Relaxed point defects in Y2Ru2O7 (Fd-3m)

Each is one defect in a periodic cell, named by the atoms that it adds and removes. Nearby atoms may have rearranged, and its site needn't be the most stable one. Unless it was free, the lattice is the bulk crystal's, which may come from another functional.

One interstitial N atom (NO56Ru16Y16, net moment 1 μB), relaxed in r2SCAN with the lattice free:
89
Lattice="-0.0193 10.1613 0.021 5.1117 5.05 -10.1495 -20.4763 0.0805 20.3243" pbc="T T T"
Y 5.067 15.172 -10.091
O 3.831 13.93 -8.445
Ru 2.579 5.039 -7.594
O 1.674 13.933 -6.327
O 1.238 11.404 -5.891
Y 0.007 5.076 -5.069
Ru -0.035 10.137 -5.013
O 1.278 3.378 -3.839
O 1.27 6.329 -3.781
O 1.264 9.266 -3.778
O -0.928 11.422 -3.77
O -1.306 13.949 -3.351
Ru 0.034 2.514 -2.53
Ru -2.519 5.075 -2.495
Y -0.02 7.574 -2.496
Y -2.547 10.178 -2.527
O -1.107 5.758 -1.356
O -1.337 8.83 -1.225
O -1.283 11.791 -1.239
O -3.385 14.017 -1.208
O -3.852 11.481 -0.813
Ru -2.506 2.557 0.025
Y -2.856 7.799 0.024
O -1.177 3.753 0.833
O -1.726 6.297 1.176
O -1.642 1.254 1.28
O -3.815 3.417 1.303
O -4.063 6.387 1.319
O -3.893 9.346 1.315
O -6.044 11.459 1.309
O -6.374 14.001 1.734
Ru -5.116 2.547 2.56
Ru -7.663 5.085 2.582
Y -5.224 7.635 2.592
Y -7.71 10.224 2.61
Y -2.799 5.057 2.677
O -3.825 1.262 3.418
O -4.292 3.772 3.892
O -6.401 5.986 3.853
O -6.434 8.943 3.868
O -6.418 11.844 3.854
O -8.574 14.008 3.852
O -8.987 11.503 4.249
Ru -7.698 2.582 5.096
Y -7.701 7.673 5.134
Ru -10.226 10.193 5.116
O -6.41 3.827 5.996
O -6.803 1.285 6.358
O -8.969 3.442 6.35
O -8.975 6.372 6.374
O -8.972 9.347 6.44
O -11.155 11.451 6.387
O -11.549 13.988 6.772
Y -10.254 7.63 7.644
Y -12.79 10.162 7.626
Ru -10.264 12.746 7.632
O -8.892 1.358 8.483
O -9.426 3.931 8.848
O -11.54 6.016 8.904
O -11.508 8.909 8.905
O -11.482 11.859 8.937
O -13.699 13.988 8.921
O -13.97 11.425 9.292
Ru -12.777 2.603 10.163
Ru -10.271 5.163 10.18
Y -12.801 7.621 10.156
Ru -15.212 10.18 10.188
Y -10.284 10.199 10.194
O -11.511 3.875 11.034
O -11.935 1.324 11.45
O -14.104 6.393 11.446
O -13.97 9.292 11.426
N -15.784 11.47 11.442
O -13.987 3.492 11.482
Ru -15.252 2.571 12.691
Y -15.399 7.684 12.69
O -13.998 1.351 13.611
O -14.441 3.917 14.047
O -16.632 6.015 14
O -16.689 8.957 13.973
O -16.631 11.862 13.993
Y -15.407 10.254 15.239
Y -17.897 7.644 15.276
Ru -17.917 12.761 15.252
O -16.617 3.851 16.105
O -17.013 1.323 16.522
Ru -17.945 10.209 17.796
O -19.211 1.277 18.634
O -19.493 3.793 19.021
